Relaxed crystal structures

Tm2FeCo2 (Immm), relaxed in r2SCAN:
{"group": "Immm", "cell": {"a": 3.957, "b": 5.179, "c": 8.354}, "sites": [["Tm", "4i", 0, 0, 0.2976], ["Fe", "2b", 0, 0.5, 0.5], ["Co", "4g", 0, 0.2709, 0]]}

NbV2S (I-42m), relaxed in r2SCAN:
{"group": "I-42m", "cell": {"a": 9.738, "c": 4.689}, "sites": [["Nb", "8g", 0.3533, 0, 0.5], ["V", "8i", 0.0894, 0.0894, 0.2643], ["V", "8i", 0.2995, 0.2995, 0.279], ["S", "8f", 0.2755, 0, 0]]}

Co3SnC (Pm-3m), relaxed in OFR2:
{"group": "Pm-3m", "cell": {"a": 3.809}, "sites": [["Co", "3c", 0, 0.5, 0.5], ["Sn", "1a", 0, 0, 0], ["C", "1b", 0.5, 0.5, 0.5]]}
